Relaxed structures from a DFT study of interstitial H near the interface of amorphous Al2O3 on amorphous SiO2

They can include metastable forms and reference structures, such as a clean host or a free molecule. Learned potentials proposed many of the starting structures, and made any amorphous part.

A periodic cell (Al52HO148Si35, charge -1), relaxed in r2SCAN:
236
Lattice="11 0 0 0 11 0 0 0 24.3453" pbc="T T T"
Al 2.401 8.364 0.043
Al 5.324 1.002 0.163
Al 2.498 2.944 0.156
O 2.879 6.336 0.164
Si 7.113 7.406 0.256
O 1.059 1.964 0.368
Si 8.876 5.132 0.398
O 4.207 8.675 0.357
O 4.042 2.159 0.557
Al 5.975 4.8 0.589
O 2.408 10.267 0.571
Al 0.92 0.206 0.734
Al 10.502 2.799 0.81
O 9.414 1.532 1.129
O 7.627 4.328 1.117
O 6.047 6.53 1.175
Al 9.827 7.736 1.243
O 8.073 8.292 1.262
O 9.53 6.013 1.626
Al 3.841 9.982 1.612
O 5.133 0.172 1.749
O 2.653 3.835 1.736
O 1.864 7.944 1.678
Al 2.38 6.242 1.918
O 5.42 4.095 2.081
Al 4.123 2.966 2.243
O 10.886 3.565 2.337
O 0.603 10.78 2.446
Al 8.507 1.258 2.542
O 10.51 8.482 2.607
O 7.501 10.828 2.755
O 1.151 5.535 2.945
Al 5.413 6.755 2.928
Al 1.258 9.127 2.867
Al 7.398 9.091 2.855
Al 7.11 4.099 3.002
Al 10.291 5.134 2.996
O 5.787 8.445 2.963
O 7.089 2.262 3.094
Al 1.479 3.683 3.155
O 3.673 6.386 3.18
O 3.078 9.8 3.17
Al 5.905 0.881 3.275
O 1.684 1.946 3.579
O 4.416 1.995 3.663
O 8.727 4.376 3.669
Al 0.355 0.836 3.845
O 9.636 1.365 3.915
O 6.354 5.6 3.927
O 8.384 8.385 4.104
O 10.148 6.253 4.329
Al 10.205 7.973 4.345
O 2.666 4.032 4.469
O 0.993 8.493 4.503
Al 3.929 10.187 4.662
O 5.608 10.781 4.659
Al 3.005 5.723 4.795
Al 2.99 2.275 5.064
Al 9.416 2.39 5.345
O 10.746 3.539 5.272
Al 9.179 5.136 5.358
O 0.268 10.835 5.369
O 3.112 0.432 5.557
O 3.599 8.721 5.61
H 1.472 2.002 5.841
O 4.409 5.652 5.807
Al 6.235 5.912 5.767
Al 7.908 8.19 5.822
O 8.019 6.353 5.995
Al 1.88 8.368 5.98
O 8.352 3.614 6.056
O 1.993 6.601 6.131
O 8.018 10.035 6.123
Al 6.527 -0.001 6.22
O 6.122 7.695 6.202
O 9.857 8.319 6.196
Al 9.751 10.432 6.42
Al 1.608 0.369 6.475
O 6.609 1.624 6.647
O 9.651 1.264 6.675
O 3.593 2.932 6.754
O 10.309 5.482 6.773
Al 4.734 8.492 6.921
Al 0.009 3.92 6.968
O 6.112 4.591 7.06
Al 7.11 3.15 7.17
Al 4.346 4.526 7.279
O 1.691 9.597 7.305
O 5.62 9.968 7.259
Al 9.832 6.926 7.622
O 1.566 4.214 7.666
Al 1.843 5.943 7.825
O 1.337 1.332 7.947
O 10.081 10.502 8.191
Al 2.522 2.779 8.275
O 10.164 3.106 8.349
O 3.549 5.886 8.326
Al 10.553 1.299 8.36
O 0.48 6.983 8.461
O 8.751 8.126 8.518
O 3.98 8.78 8.539
O 8.716 5.701 8.766
O 7.385 3.288 8.975
O 4.266 3.659 9.04
Al 2.399 9.45 8.968
Al 5.687 9.63 9.005
Al 8.906 9.723 9.226
Al 9.015 4.048 9.32
O 7.3 10.411 9.341
Al 7.731 7 9.403
O 6.213 7.935 9.624
O 5.034 0.134 9.737
Al 5.863 3.676 9.854
O 1.944 2.756 9.983
O 2.42 10.85 10.041
Al 3.735 5.336 10.116
O 10.811 1.046 10.219
O 1.767 5.465 10.187
Al 0.705 6.902 10.23
O 1.905 8.242 10.292
O 5.653 5.319 10.412
Al 6.649 0.662 10.53
Al 1.569 1.253 10.821
O 9.496 9.871 10.842
O 9.787 4.149 10.887
O 8.27 1.229 10.969
O 5.913 2.43 11.13
O 7.794 6.782 11.142
O 4.011 6.881 11.114
Al 4.002 10.829 11.131
Si 9.63 0.415 11.229
Al 5.864 6.995 11.224
O 10.347 7.264 11.187
Al 1.534 3.973 11.294
Si 2.935 7.998 11.602
O 3.334 4.177 11.718
O 3.698 9.324 11.921
O 5.804 10.932 11.964
O 3.107 1.009 12.099
Si 9.075 7.093 12.14
O 0.944 2.364 12.222
O 7.593 4.005 12.248
Si 9.18 4.298 12.381
Si 6.438 2.984 12.619
O 0.905 4.948 12.631
O 10.168 0.618 12.745
O 1.996 7.378 12.75
O 6.032 7.789 12.793
O 9.273 5.764 13.039
O 8.611 8.263 13.155
Si 10.774 2.011 13.324
Si 3.713 4.051 13.308
O 9.724 3.205 13.411
O 5.321 3.892 13.367
Si 6.099 0.263 13.517
O 6.859 1.712 13.535
Si 1.645 6 13.566
Si 3.256 1.13 13.725
Si 7.109 8.434 13.792
O 3.127 2.713 14.044
O 3.072 5.336 14.072
O 6.917 10.036 14.133
O 4.666 0.516 14.224
O 2.141 0.233 14.468
O 0.68 6.448 14.768
O 0.143 1.758 14.872
O 7.061 7.735 15.255
Si 1.065 0.659 15.599
Si 10.975 6.555 16.195
O 0.254 10.397 16.155
O 9.797 5.461 16.442
O 10.321 8.022 16.43
O 1.834 1.342 16.822
Si 6.866 7.857 16.842
O 5.391 7.313 17.228
O 1.128 6.329 17.296
O 7.085 9.434 17.296
Si 10.68 9.364 17.254
O 8.143 1.208 17.596
O 1.723 3.789 17.648
O 7.788 6.744 17.574
Si 8.841 5.541 17.759
O 3.203 8.364 17.914
O 8.193 4.035 17.959
O 9.438 10.005 18.043
Si 1.87 2.267 18.12
Si 7.954 10.608 18.065
Si 1.855 5.277 18.256
O 3.412 5.73 18.281
Si 4.215 7.15 18.289
O 0.702 8.995 18.436
Si 8.003 2.537 18.589
O 3.295 2.04 18.859
O 9.75 6.085 18.993
Si 2.194 9.018 18.988
O 0.737 1.788 19.198
O 6.514 2.303 19.226
O 2.596 10.541 19.24
O 7.271 10.78 19.537
O 1.109 5.24 19.704
O 9.045 2.433 19.849
O 4.724 7.306 19.836
Si 3.312 0.807 19.914
Si 6.32 0.96 20.142
O 4.815 0.411 20.204
Si 10.667 5.743 20.287
O 2.336 8.132 20.338
Si 0.778 1.421 20.795
O 9.711 4.704 21.064
Si 3.667 7.538 21.057
O 10.933 0.12 21.208
O 2.362 1.238 21.18
Si 9.558 3.136 21.235
O 10.988 6.83 21.4
O 0.051 2.61 21.606
O 6.61 1.328 21.654
O 3.385 6.193 21.89
O 4.304 8.64 22.049
O 9.933 8.988 22.102
O 8.52 2.843 22.43
Si 10.11 10.534 22.499
Si 0.014 7.886 22.615
O 8.671 0.234 22.711
Si 7.691 1.508 22.827
O 1.533 8.346 22.913
O 2.502 4.057 23.214
Si 3.435 5.359 23.276
Si 5.056 9.15 23.356
O 5.115 10.724 23.383
O 6.471 8.365 23.506
O 4.965 4.901 23.579
O 7.992 6.23 23.873
O 10.889 10.578 23.886
O 10.476 7.399 24.055
O 6.848 1.731 24.18
O 9.982 4.164 24.173

A periodic cell (Al52HO148Si35, charge -1), relaxed in r2SCAN:
236
Lattice="11 0 0 0 11 0 0 0 24.3453" pbc="T T T"
O 2.895 6.315 0.113
Al 2.41 8.261 0.065
Al 5.307 1.031 0.205
Al 2.589 2.978 0.158
Si 7.166 7.418 0.227
O 4.217 8.633 0.319
O 1.153 1.991 0.433
Si 8.969 5.157 0.406
Al 6.051 4.783 0.585
O 4.068 2.202 0.698
O 2.389 10.163 0.675
Al 0.982 0.231 0.778
Al 10.598 2.837 0.844
O 7.721 4.357 1.138
O 6.114 6.526 1.133
O 9.487 1.606 1.191
Al 9.89 7.748 1.217
O 8.137 8.291 1.237
O 9.657 6.017 1.648
Al 3.92 9.902 1.617
O 5.203 0.095 1.721
O 2.641 4.008 1.652
O 1.844 7.82 1.703
Al 2.462 6.117 1.903
O 5.511 4.115 2.096
O 0.035 3.649 2.36
Al 4.117 3.169 2.46
O 0.684 10.901 2.521
Al 8.556 1.285 2.572
O 10.534 8.57 2.556
O 7.561 10.84 2.744
Al 7.442 9.1 2.806
Al 1.311 9.171 2.801
Al 5.471 6.765 2.877
O 5.827 8.466 2.868
Al 7.192 4.11 3
O 7.131 2.27 3.104
Al 10.354 5.149 3.062
O 3.762 6.397 3.068
Al 5.972 0.828 3.226
Al 1.607 3.691 3.198
O 3.114 9.798 3.163
O 1.384 5.509 3.313
O 4.475 1.832 3.601
O 8.828 4.353 3.705
O 1.676 2.06 3.934
O 6.471 5.647 3.884
Al 0.356 0.882 3.954
O 9.641 1.381 3.972
O 3.279 3.9 4.029
O 8.405 8.42 4.085
O 10.149 6.317 4.326
Al 10.219 8.053 4.315
O 0.95 8.693 4.468
O 5.612 10.763 4.643
Al 2.924 5.711 4.699
Al 3.909 10.281 4.651
Al 3.272 2.26 4.974
Al 9.385 2.37 5.436
Al 9.133 5.197 5.366
O 10.864 3.297 5.469
O 0.272 10.951 5.498
O 3.009 0.514 5.572
O 4.414 5.989 5.628
O 3.566 8.858 5.618
Al 6.218 6.012 5.694
Al 7.92 8.242 5.809
Al 1.855 8.488 5.925
H 2.507 4.75 6.009
O 8.015 6.404 6.02
O 1.862 6.798 6.023
O 8.338 3.662 6.071
O 7.989 10.053 6.128
Al 6.504 0.018 6.21
O 6.158 7.792 6.17
O 9.857 8.375 6.18
O 6.518 1.677 6.509
Al 9.71 10.43 6.461
Al 1.622 0.224 6.621
O 3.49 2.905 6.677
O 10.318 5.462 6.726
O 9.471 1.223 6.753
O 5.924 4.587 6.838
Al 4.116 4.678 6.927
Al 4.719 8.51 6.877
Al 6.98 3.204 7.081
Al 10.928 3.877 7.101
O 5.566 10.018 7.253
O 1.685 9.589 7.366
Al 1.753 5.931 7.554
Al 9.812 6.899 7.615
O 1.24 1.486 7.752
O 1.424 4.221 7.874
O 3.443 5.906 8.175
O 10.097 10.472 8.213
Al 2.507 2.854 8.32
Al 10.474 1.297 8.368
O 10.02 3.067 8.408
O 0.457 6.919 8.435
O 8.744 8.107 8.507
O 3.982 8.751 8.523
O 8.657 5.67 8.706
O 7.216 3.309 8.892
O 4.11 3.663 9.033
Al 2.407 9.37 9.019
Al 5.666 9.622 8.988
Al 8.887 9.701 9.228
Al 8.855 4.02 9.328
O 7.28 10.405 9.313
Al 7.706 6.982 9.374
O 6.205 7.929 9.61
O 5.005 0.127 9.727
Al 5.709 3.637 9.823
O 1.903 2.682 10.009
Al 3.675 5.374 9.958
O 2.389 10.827 10.01
O 10.792 1.006 10.213
Al 0.705 6.807 10.191
O 5.593 5.304 10.322
O 1.81 5.423 10.277
O 1.873 8.184 10.302
Al 6.62 0.653 10.516
Al 1.536 1.202 10.858
O 8.245 1.236 10.92
O 9.618 4.122 10.887
O 9.444 9.855 10.851
O 5.873 2.424 11.133
O 7.772 6.723 11.106
O 3.992 6.853 11.06
O 10.334 7.198 11.138
Al 3.981 10.801 11.128
Si 9.59 0.403 11.219
Al 5.837 6.951 11.19
Al 1.579 3.92 11.339
Si 2.915 7.938 11.605
O 3.323 4.049 11.806
O 3.67 9.28 11.885
O 5.774 10.898 11.942
O 3.049 0.93 12.127
Si 9.063 7.044 12.099
O 0.908 2.314 12.247
O 7.501 4.013 12.347
Si 9.096 4.27 12.403
Si 6.371 2.949 12.649
O 10.101 0.6 12.742
O 0.87 4.891 12.651
O 2.021 7.314 12.779
O 6.015 7.727 12.771
O 9.248 5.742 13.036
O 8.595 8.231 13.096
Si 10.725 1.983 13.333
O 9.675 3.176 13.416
Si 3.658 3.959 13.388
Si 6.068 0.206 13.502
O 6.825 1.653 13.519
O 5.265 3.798 13.47
Si 1.615 5.941 13.584
Si 3.211 1.045 13.758
Si 7.103 8.381 13.756
O 3.074 2.615 14.123
O 3.009 5.249 14.144
O 6.896 9.98 14.1
O 4.633 0.427 14.217
O 2.099 0.154 14.513
O 0.635 6.439 14.758
O 0.097 1.71 14.877
O 7.089 7.697 15.229
Si 1.021 0.628 15.624
Si 10.951 6.538 16.193
O 0.205 10.382 16.207
O 9.78 5.438 16.445
O 10.295 8 16.461
O 1.786 1.335 16.837
Si 6.87 7.838 16.812
O 5.377 7.32 17.17
O 1.118 6.317 17.28
Si 10.66 9.33 17.299
O 7.098 9.415 17.271
O 8.162 1.18 17.631
O 7.762 6.716 17.572
O 1.723 3.788 17.659
Si 8.822 5.519 17.757
O 3.206 8.381 17.905
O 8.179 4.011 17.962
Si 1.853 2.263 18.129
O 9.425 9.957 18.114
Si 7.947 10.576 18.082
Si 1.855 5.282 18.249
O 3.409 5.744 18.266
Si 4.22 7.16 18.253
O 0.702 8.958 18.464
Si 8.004 2.52 18.609
O 3.282 2.026 18.859
O 9.73 6.061 18.993
Si 2.201 9.011 18.997
O 0.724 1.806 19.224
O 6.515 2.279 19.243
O 2.576 10.54 19.262
O 7.231 10.741 19.538
O 1.113 5.261 19.702
O 4.768 7.314 19.788
Si 3.298 0.807 19.928
O 9.041 2.456 19.877
O 4.799 0.418 20.237
Si 6.312 0.937 20.157
Si 10.67 5.763 20.28
O 2.382 8.121 20.34
Si 0.77 1.432 20.818
Si 3.736 7.545 21.028
O 9.748 4.728 21.103
O 10.939 0.121 21.235
O 2.356 1.251 21.195
Si 9.554 3.162 21.262
O 10.98 6.899 21.35
O 0.034 2.606 21.646
O 6.639 1.29 21.665
O 3.475 6.195 21.864
O 4.381 8.654 22.005
O 9.936 9.02 22.188
O 8.493 2.893 22.447
Si 0.041 7.902 22.608
Si 10.135 10.571 22.553
O 8.709 0.291 22.782
Si 7.692 1.538 22.848
O 1.56 8.355 22.918
O 2.602 4.024 23.156
Si 3.507 5.346 23.239
Si 5.074 9.169 23.344
O 5.071 10.748 23.411
O 6.51 8.407 23.509
O 5.031 4.896 23.581
O 8.079 6.245 23.873
O 10.936 10.638 23.928
O 10.534 7.352 24.04
O 6.831 1.766 24.19
O 10.07 4.178 24.188

A periodic cell (Al52HO148Si35, charge +1), relaxed in r2SCAN:
236
Lattice="11 0 0 0 11 0 0 0 24.3453" pbc="T T T"
Al 2.407 8.279 0.041
Al 5.347 1.011 0.136
Al 2.497 2.915 0.172
O 2.9 6.302 0.201
Si 7.111 7.398 0.263
O 1.059 1.935 0.371
Si 8.898 5.123 0.415
O 4.194 8.683 0.372
O 4.063 2.16 0.568
Al 6.008 4.807 0.596
O 2.321 10.222 0.619
Al 0.848 0.197 0.727
Al 10.526 2.791 0.818
O 9.45 1.516 1.145
Al 9.871 7.699 1.149
O 7.655 4.327 1.178
O 6.051 6.537 1.204
O 8.114 8.262 1.258
Al 3.813 10.036 1.554
O 5.147 0.167 1.733
O 9.558 5.993 1.66
O 1.874 7.899 1.692
O 2.617 3.752 1.802
Al 2.409 6.222 1.958
O 5.436 4.11 2.1
Al 4.147 2.975 2.227
O 10.941 3.54 2.365
Al 8.492 1.238 2.511
O 10.527 8.546 2.471
O 0.621 10.864 2.489
Al 7.513 9.072 2.828
Al 1.324 9.199 2.768
O 7.496 10.81 2.779
Al 7.122 4.063 3.006
Al 10.34 5.106 3.018
Al 5.462 6.718 2.958
O 7.078 2.234 3.107
O 1.192 5.535 3.063
O 5.979 8.353 3.136
O 3.106 9.847 3.144
O 3.712 6.396 3.204
Al 5.899 0.828 3.265
Al 1.485 3.669 3.28
O 4.407 1.973 3.647
O 8.798 4.234 3.735
Al 0.306 0.853 3.898
O 9.599 1.384 3.911
O 1.629 1.981 3.944
O 6.422 5.551 3.969
Al 10.266 8.048 4.173
O 8.53 8.554 4.195
O 10.047 6.324 4.259
O 0.998 8.593 4.395
O 2.784 4.041 4.461
Al 3.797 10.236 4.708
O 5.504 10.809 4.699
Al 2.982 5.752 4.804
Al 3.161 2.315 5.021
Al 9.358 2.723 5.079
O 10.89 3.6 5.213
Al 9.058 5.33 5.371
O 0.165 10.908 5.459
O 2.943 0.512 5.61
Al 7.611 8.296 5.715
O 3.377 8.812 5.679
O 4.377 5.657 5.823
Al 6.17 5.926 5.784
O 8.32 3.824 6.046
O 7.955 6.56 6.009
H 10.768 7.011 5.986
Al 1.593 8.331 6.027
O 5.933 7.736 6.098
O 7.982 10.072 6.137
Al 6.426 0.056 6.247
O 1.946 6.583 6.159
O 10.549 7.943 6.252
Al 9.54 10.947 6.312
O 9.513 1.651 6.548
Al 1.539 0.149 6.608
O 6.59 1.685 6.625
O 3.56 2.925 6.714
O 10.245 5.521 6.743
Al 10.996 3.965 6.93
Al 4.575 8.517 6.914
O 6.108 4.621 7.064
Al 7.152 3.198 7.165
O 5.556 9.957 7.238
Al 4.346 4.536 7.29
O 1.588 9.555 7.43
O 1.566 4.242 7.63
O 1.24 1.519 7.657
Al 9.869 6.868 7.813
Al 1.884 5.938 7.919
O 9.951 10.754 8.029
Al 10.529 1.48 8.345
Al 2.525 2.816 8.251
O 3.597 5.899 8.343
O 10.167 3.242 8.369
O 8.785 8.193 8.431
O 0.493 6.904 8.576
O 3.942 8.779 8.566
O 8.724 5.773 8.808
O 7.4 3.337 8.964
O 4.271 3.635 8.994
Al 5.654 9.627 8.998
Al 2.373 9.401 9.064
Al 8.899 9.823 9.096
O 7.272 10.43 9.262
Al 8.997 4.11 9.371
Al 7.758 7.113 9.423
O 6.211 7.958 9.618
O 5.021 0.143 9.715
Al 5.86 3.674 9.844
O 1.94 2.731 9.934
O 2.399 10.874 10.003
O 10.841 1.097 10.138
Al 3.759 5.342 10.154
O 1.826 5.434 10.155
O 5.644 5.309 10.416
Al 0.734 6.843 10.355
O 1.904 8.213 10.36
Al 6.648 0.67 10.501
O 9.562 9.902 10.683
Al 1.585 1.258 10.838
O 8.291 1.232 10.866
O 9.802 4.191 10.906
Si 9.657 0.434 11.138
O 5.924 2.421 11.104
O 7.794 6.807 11.142
O 4.026 6.883 11.146
Al 4.025 10.851 11.133
Al 5.878 6.988 11.246
O 10.333 7.271 11.209
Al 1.554 3.955 11.283
O 3.347 4.144 11.705
Si 2.962 8 11.658
O 3.711 9.345 11.905
O 5.824 10.929 11.935
O 3.09 1.006 12.085
O 0.944 2.381 12.199
O 7.602 3.994 12.217
Si 9.066 7.101 12.171
Si 9.181 4.306 12.402
Si 6.449 2.974 12.605
O 0.913 5.007 12.555
O 10.188 0.616 12.653
O 2.018 7.39 12.798
O 6.035 7.784 12.805
O 9.247 5.768 13.064
O 8.606 8.289 13.154
Si 10.774 1.992 13.303
Si 3.72 4.026 13.307
O 9.736 3.196 13.405
O 5.327 3.87 13.352
Si 6.112 0.258 13.5
O 6.888 1.698 13.497
Si 1.647 5.991 13.578
Si 3.249 1.113 13.725
Si 7.107 8.432 13.816
O 3.115 2.697 14.033
O 3.069 5.308 14.056
O 6.911 10.034 14.132
O 4.674 0.52 14.185
O 2.145 0.201 14.454
O 0.134 1.691 14.836
O 0.661 6.397 14.763
O 7.072 7.726 15.266
Si 1.055 0.602 15.591
O 0.248 10.335 16.133
Si 10.967 6.503 16.203
O 9.788 5.409 16.424
O 10.318 7.97 16.438
O 1.812 1.291 16.814
Si 6.874 7.824 16.861
O 5.399 7.268 17.227
O 1.134 6.266 17.283
Si 10.68 9.316 17.255
O 7.085 9.396 17.326
O 8.142 1.165 17.608
O 1.715 3.726 17.643
O 7.799 6.705 17.575
Si 8.832 5.484 17.742
O 8.173 3.986 17.937
O 3.204 8.3 17.918
O 9.447 9.967 18.049
Si 1.861 2.205 18.122
Si 7.961 10.569 18.087
Si 1.869 5.214 18.24
O 3.426 5.666 18.264
Si 4.222 7.089 18.283
O 0.709 8.949 18.432
Si 7.996 2.5 18.589
O 3.291 1.985 18.855
O 9.756 5.995 18.978
Si 2.2 8.97 18.984
O 0.734 1.714 19.207
O 6.514 2.266 19.241
O 2.608 10.492 19.232
O 7.292 10.751 19.569
O 1.136 5.185 19.697
O 9.047 2.423 19.849
O 4.727 7.244 19.838
Si 3.32 0.756 19.911
O 4.822 0.365 20.218
Si 6.322 0.926 20.154
Si 10.692 5.691 20.259
O 2.346 8.104 20.351
Si 0.785 1.351 20.803
Si 3.676 7.499 21.049
O 9.771 4.674 21.106
O 2.371 1.178 21.185
Si 9.579 3.105 21.232
O 10.959 0.043 21.255
O 0.014 6.834 21.319
O 0.052 2.536 21.618
O 6.593 1.311 21.676
O 3.385 6.173 21.919
O 4.312 8.595 22.06
O 9.894 8.925 22.146
O 8.539 2.824 22.438
Si 10.088 10.475 22.514
Si 0.01 7.822 22.574
O 8.661 0.205 22.706
Si 7.704 1.493 22.814
O 1.507 8.311 22.939
O 2.504 4.041 23.253
Si 3.449 5.332 23.289
Si 5.045 9.144 23.353
O 5.061 10.719 23.398
O 6.473 8.384 23.544
O 4.978 4.88 23.607
O 7.964 6.191 23.904
O 10.808 10.493 23.945
O 10.474 7.224 23.988
O 6.887 1.71 24.198
O 9.995 4.147 24.201

A periodic cell (Al52HO148Si35, charge -1), relaxed in r2SCAN:
236
Lattice="11 0 0 0 11 0 0 0 24.3453" pbc="T T T"
Al 2.319 8.725 0.02
Si 7.073 7.444 0.14
Al 5.289 1.045 0.167
Al 2.487 3.016 0.165
O 4.136 8.699 0.223
O 2.96 6.216 0.292
O 1.03 2.067 0.389
Si 8.912 5.246 0.426
O 4.034 2.229 0.55
Al 6.02 4.828 0.576
O 2.503 10.422 0.626
Al 0.988 0.326 0.776
Al 10.504 2.93 0.877
O 9.378 1.682 1.118
O 6.068 6.583 1.14
O 7.995 8.435 1.088
O 7.677 4.423 1.161
Al 9.77 7.891 1.154
O 9.512 6.181 1.65
O 1.816 8.079 1.603
Al 4.083 9.823 1.742
O 5.143 0.257 1.766
O 2.604 3.812 1.788
Al 2.359 6.405 1.93
O 5.441 4.15 2.068
Al 4.13 3.039 2.212
O 10.877 3.728 2.409
Al 8.503 1.355 2.533
O 10.403 8.737 2.477
O 0.662 10.956 2.479
O 5.505 8.68 2.554
Al 7.215 9.234 2.615
O 7.47 10.941 2.745
Al 5.387 6.887 2.843
Al 1.255 9.267 2.839
Al 7.129 4.209 3.008
O 1.17 5.681 3.034
Al 10.31 5.378 3.051
O 7.112 2.368 3.155
Al 1.473 3.785 3.221
O 3.666 6.547 3.19
O 3.055 9.889 3.172
Al 5.903 0.966 3.296
O 4.441 2.1 3.662
O 8.756 4.568 3.704
O 1.701 2.078 3.818
Al 0.381 0.948 3.911
O 9.659 1.459 3.865
O 6.306 5.724 3.887
O 7.911 8.289 3.863
Al 9.992 8.427 4.217
O 2.74 4.145 4.439
O 10.035 6.575 4.37
O 0.924 8.592 4.407
O 5.491 10.835 4.65
Al 3.77 10.309 4.708
Al 3.001 5.837 4.78
Al 3.146 2.41 4.989
Al 9.403 2.487 5.286
O 0.393 0.05 5.438
O 10.925 3.337 5.366
Al 9.013 5.366 5.357
O 3.036 0.631 5.62
Al 7.573 8.308 5.595
O 3.321 8.869 5.643
Al 6.125 5.984 5.737
O 4.367 5.654 5.828
H 10.718 7.171 5.853
O 8.32 3.713 5.974
O 7.876 6.549 6.02
O 5.851 7.787 5.986
Al 1.526 8.343 6.029
O 2.015 6.599 6.14
Al 9.599 10.469 6.069
O 7.781 9.994 6.202
Al 6.36 0.054 6.262
O 9.405 1.271 6.544
Al 1.66 0.177 6.622
O 6.451 1.704 6.617
O 10.803 7.845 6.57
O 3.503 3.001 6.706
O 10.194 5.421 6.731
Al 4.519 8.544 6.856
Al 10.973 3.904 6.994
O 6.117 4.638 7.032
Al 7.111 3.183 7.118
O 5.387 10.021 7.248
Al 4.36 4.53 7.288
O 1.68 9.581 7.454
O 1.261 1.48 7.712
O 1.508 4.228 7.728
Al 1.904 5.923 7.813
Al 9.967 6.777 7.84
O 10.031 10.479 7.924
Al 10.449 1.253 8.159
Al 2.496 2.807 8.259
O 10.088 3.045 8.301
O 3.567 5.827 8.376
O 8.825 8.041 8.469
O 3.958 8.641 8.568
O 0.548 6.707 8.679
O 8.772 5.637 8.834
O 7.372 3.261 8.935
O 4.286 3.586 9.004
Al 5.649 9.527 8.963
Al 8.9 9.7 9.001
Al 2.403 9.319 9.068
O 7.268 10.337 9.208
Al 9.002 3.962 9.348
Al 7.792 6.978 9.41
O 6.251 7.86 9.619
O 5.016 0.005 9.76
Al 5.865 3.586 9.848
O 1.988 2.66 9.969
O 10.815 0.966 10.054
O 2.415 10.762 10.066
Al 3.774 5.267 10.169
O 5.668 5.223 10.436
O 1.899 5.334 10.365
Al 0.804 6.722 10.416
O 1.943 8.127 10.386
Al 6.651 0.543 10.479
O 9.505 9.788 10.63
O 8.281 1.14 10.841
Al 1.537 1.16 10.754
O 9.823 4.058 10.886
Si 9.644 0.316 11.065
O 5.924 2.324 11.11
O 7.841 6.718 11.149
O 4.078 6.813 11.167
Al 5.921 6.911 11.234
Al 4.022 10.742 11.181
O 10.414 7.159 11.289
Al 1.639 3.828 11.371
Si 2.989 7.901 11.683
O 3.426 4.007 11.787
O 3.701 9.254 12.003
O 5.861 10.817 11.953
O 3.156 0.931 12.138
O 0.953 2.226 12.172
O 7.608 3.904 12.185
Si 9.109 6.98 12.183
Si 9.193 4.18 12.37
O 10.18 0.48 12.591
Si 6.475 2.87 12.595
O 0.97 4.774 12.726
O 2.042 7.224 12.793
O 6.083 7.706 12.805
O 9.275 5.63 13.063
Si 10.763 1.851 13.244
O 8.66 8.154 13.197
O 9.714 3.044 13.364
O 5.392 3.747 13.427
Si 3.785 3.92 13.378
Si 6.17 0.166 13.5
O 6.95 1.601 13.485
Si 1.705 5.855 13.635
Si 3.318 1.024 13.759
Si 7.154 8.347 13.814
O 3.167 2.6 14.115
O 3.148 5.218 14.13
O 6.989 9.952 14.133
O 4.75 0.431 14.228
O 2.228 0.121 14.533
O 0.141 1.578 14.778
O 0.734 6.337 14.818
O 7.075 7.669 15.282
Si 1.086 0.565 15.588
O 0.273 10.309 16.147
Si 10.997 6.486 16.226
O 10.338 7.954 16.438
O 9.807 5.405 16.457
O 1.766 1.325 16.815
Si 6.872 7.815 16.867
O 5.399 7.263 17.247
Si 10.683 9.303 17.256
O 7.082 9.398 17.311
O 1.129 6.288 17.351
O 8.176 1.175 17.635
O 7.802 6.71 17.601
O 1.713 3.752 17.7
Si 8.85 5.502 17.772
O 3.207 8.319 17.909
O 8.197 4.001 17.97
O 9.438 9.95 18.034
Si 1.852 2.216 18.132
Si 7.959 10.569 18.082
Si 1.862 5.237 18.309
O 3.42 5.685 18.313
Si 4.219 7.109 18.305
O 0.706 8.974 18.446
Si 8.024 2.511 18.619
O 3.289 1.969 18.841
O 9.768 6.044 18.997
Si 2.2 8.97 18.988
O 0.734 1.727 19.22
O 6.534 2.274 19.247
O 2.638 10.476 19.286
O 7.271 10.742 19.552
O 1.119 5.216 19.76
O 4.729 7.283 19.849
Si 3.326 0.77 19.935
O 9.061 2.451 19.888
Si 6.35 0.94 20.175
O 4.834 0.429 20.265
Si 10.672 5.746 20.307
O 2.312 8.049 20.314
Si 0.793 1.436 20.831
O 9.71 4.736 21.117
Si 3.67 7.563 21.06
O 2.376 1.222 21.193
O 10.922 0.178 21.315
Si 9.584 3.162 21.269
O 10.967 6.897 21.363
O 0.101 2.673 21.597
O 6.707 1.311 21.669
O 4.252 8.805 21.914
O 3.438 6.289 21.997
O 9.915 9.046 22.162
O 8.582 2.85 22.489
Si 0.004 7.921 22.6
Si 10.125 10.575 22.609
O 8.692 0.257 22.889
Si 7.716 1.541 22.896
O 1.516 8.414 22.895
O 2.556 4.077 23.186
Si 3.491 5.377 23.338
Si 5.013 9.196 23.258
O 6.38 8.313 23.353
O 5.183 10.755 23.385
O 5.037 4.904 23.551
O 7.999 6.267 23.839
O 10.47 7.399 24.027
O 10.955 10.578 23.98
O 6.806 1.816 24.196
O 10.031 4.29 24.218
